Relaxed structures from a DFT study of the aqueous equilibrium [NiF3(H2O)3]⁻ + F⁻ ⇌ [NiF4(H2O)2]²⁻ + H2O

They can include metastable forms and fragments. Learned potentials proposed many of the starting structures.

A dissolved species (4 F and 1 Ni atoms, charge -2, triplet), relaxed in B3LYP-D4 in a continuum of water:
5
pbc="F F F"
Ni 0.003 0.187 0.027
F 1.836 0.825 0.07
F -0.053 -0.696 -1.692
F 0.025 -1.173 1.401
F -1.812 0.856 0.192

A dissolved species (4 F, 4 H, 1 Ni and 2 O atoms, charge -2, triplet), relaxed in B3LYP-D4 in a continuum of water:
11
pbc="F F F"
Ni -0.102 0.041 -0.621
F -0.974 -1.766 -0.225
F 0.993 -0.586 -2.14
F 0.881 1.807 -0.309
F -1.595 0.814 -1.661
O -0.93 0.983 1.275
O 1.269 -1.116 0.791
H 2.012 -1.439 0.258
H -0.28 1.656 0.95
H 0.529 -1.748 0.609
H -1.802 1.355 1.073

A dissolved species (4 F, 2 H, 1 Ni and 1 O atoms, charge -2, triplet), relaxed in B3LYP-D4 in a continuum of water:
8
pbc="F F F"
Ni -0.39 0.558 -0.192
F -1.516 2.129 0.138
F -1.034 -0.455 1.432
F -1.381 -0.378 -1.595
F 0.976 1.532 -1.208
O 1.022 -1.176 0.095
H 1.881 -0.898 0.452
H 0.442 -1.312 0.879

A dissolved species (4 F, 4 H, 1 Ni and 2 O atoms, charge -2, triplet), relaxed in B3LYP-D4 in a continuum of water:
11
pbc="F F F"
Ni -0.315 -0.225 -0.539
F -1.363 -1.878 -0.307
F 0.963 -0.977 -1.896
F 0.881 1.433 -0.08
F -1.562 0.72 -1.733
O -1.165 0.717 1.285
O 1.556 -1.016 0.669
H 1.73 -0.05 0.668
H -0.468 1.388 1.103
H 1.751 -1.27 -0.26
H -2.007 1.158 1.09

A dissolved species (4 F, 2 H, 1 Ni and 1 O atoms, charge -2, triplet), relaxed in B3LYP-D4 in a continuum of water:
8
pbc="F F F"
Ni -0.077 0.295 0.64
F 0.069 1.554 -0.939
F -0.87 -1.228 1.588
F 1.806 0.172 1.15
F -0.768 1.652 1.875
O 0.229 -0.969 -1.21
H -0.59 -1.406 -1.491
H 0.2 -0.069 -1.612

A dissolved species (4 F, 4 H, 1 Ni and 2 O atoms, charge -2, triplet), relaxed in B3LYP-D4 in a continuum of water:
11
pbc="F F F"
Ni -0.164 0.065 -0.605
F -0.95 -1.786 -0.237
F 0.744 -0.421 -2.291
F 0.81 1.837 -0.291
F -1.789 0.87 -1.392
O -0.815 0.891 1.42
O 1.362 -1.113 0.592
H 2.08 -1.401 0.006
H -0.208 1.586 1.061
H 0.636 -1.771 0.455
H -1.708 1.244 1.284

A dissolved species (4 F, 4 H, 1 Ni and 2 O atoms, charge -2, triplet), relaxed in B3LYP-D4 in a continuum of water:
11
pbc="F F F"
Ni 0.232 0.401 0.478
F 1.179 -0.026 2.146
F 1.462 1.798 -0.283
F 1.021 -1.149 -0.67
F -1.076 1.674 1.216
O -0.418 0.764 -1.812
O -1.163 -1.309 0.68
H 0.297 1.414 -1.628
H 0.072 -0.085 -1.852
H -1.124 -1.695 1.569
H -0.482 -1.787 0.156

A dissolved species (4 F, 2 H, 1 Ni and 1 O atoms, charge -2, triplet), relaxed in B3LYP-D4 in a continuum of water:
8
pbc="F F F"
Ni 0.597 0.008 -0.429
F 1.063 -1.875 -0.713
F 2.182 0.726 -1.329
F 0.311 1.642 0.731
F -0.813 0.276 -1.757
O -0.855 -0.55 1.227
H -0.729 0.416 1.387
H -1.757 -0.642 0.883

A dissolved species (4 F and 1 Ni atoms, charge -2, singlet), relaxed in B3LYP-D4 in a continuum of water:
5
pbc="F F F"
Ni 0 0 -0.001
F -1.267 1.303 -0.35
F 1.265 -1.304 0.354
F 1.065 1.26 0.842
F -1.063 -1.26 -0.846

A dissolved species with 12 outer waters (4 F, 28 H, 1 Ni and 14 O atoms, charge -2, triplet), relaxed in B3LYP-D4 in a continuum of water:
47
pbc="F F F"
Ni -0.231 0.116 1.027
F -1.282 -1.652 0.823
F 0.964 -0.355 -0.566
F 0.822 1.847 1.297
F -1.578 1.062 -0.157
O -1.425 0.514 2.742
O 1.136 -0.832 2.356
H 1.99 -0.954 1.878
H -1.067 1.319 3.184
H 0.813 -1.739 2.561
H -2.323 0.764 2.418
O -0.233 -3.219 2.627
H -0.711 -2.742 1.901
H 0.184 -3.981 2.199
O -1.308 -3.098 -1.444
H -0.776 -2.564 -2.071
H -1.295 -2.563 -0.618
O 3.291 -0.858 0.61
H 2.501 -0.75 0.029
H 3.513 0.072 0.848
O -0.709 2.443 -2.188
H 0.264 2.292 -2.166
H -1.044 1.953 -1.389
O 3.427 1.841 1.292
H 2.431 1.868 1.312
H 3.701 1.98 2.21
O -3.892 -1.744 1.174
H -4.047 -2.156 2.037
H -2.906 -1.741 1.066
O -0.079 2.786 3.529
H 0.571 2.625 4.229
H 0.372 2.513 2.683
O 1.985 1.709 -1.949
H 1.657 0.993 -1.356
H 2.226 1.226 -2.769
O -3.741 1.052 1.312
H -3.973 0.097 1.28
H -3.006 1.128 0.65
O -1.497 0.556 -3.969
H -1.231 0.822 -4.862
H -1.226 1.313 -3.382
O 0.295 -1.289 -2.94
H -0.378 -0.668 -3.31
H 0.517 -0.923 -2.045
O 2.396 0.011 -4.182
H 3.21 -0.511 -4.114
H 1.69 -0.566 -3.799

A dissolved species with 12 outer waters (4 F, 28 H, 1 Ni and 14 O atoms, charge -2, triplet), relaxed in B3LYP-D4 in a continuum of water:
47
pbc="F F F"
Ni -0.156 -0.366 -0.034
F -1.585 -1.772 0.014
F 0.308 -0.813 -1.994
F 1.436 0.9 0.066
F -1.441 1.11 -0.573
O -0.59 0.06 2.032
O 1.16 -1.942 0.626
H 1.76 -2.165 -0.133
H 0.13 0.629 2.388
H 0.565 -2.704 0.716
H -1.423 0.595 2.048
O 2.196 2.679 -1.658
H 3.164 2.651 -1.679
H 1.932 2.003 -0.972
O -1.652 2.054 -2.993
H -0.755 1.845 -3.346
H -1.603 1.718 -2.057
O -2.979 1.279 1.538
H -3.394 0.385 1.536
H -2.511 1.317 0.664
O -0.444 -1.958 3.907
H -0.617 -1.244 3.25
H -0.796 -1.619 4.743
O -1.564 -1.982 -3.519
H -2.165 -1.248 -3.771
H -0.89 -1.56 -2.937
O 1.88 1.185 2.608
H 1.839 1.125 1.615
H 2.133 0.276 2.895
O 2.264 -1.529 3.178
H 1.417 -1.71 3.64
H 2.029 -1.723 2.243
O 0.92 1.19 -3.632
H 1.442 1.778 -3.04
H 0.723 0.411 -3.057
O -3.24 0.194 -4.164
H -3.253 0.378 -5.115
H -2.678 0.915 -3.771
O 3.695 3.051 3.479
H 3.234 3.902 3.458
H 3.028 2.394 3.159
O -3.72 -1.404 1.379
H -3.58 -1.832 2.237
H -2.879 -1.581 0.859
O 2.51 -2.167 -1.705
H 2.458 -3.028 -2.146
H 1.692 -1.677 -1.984
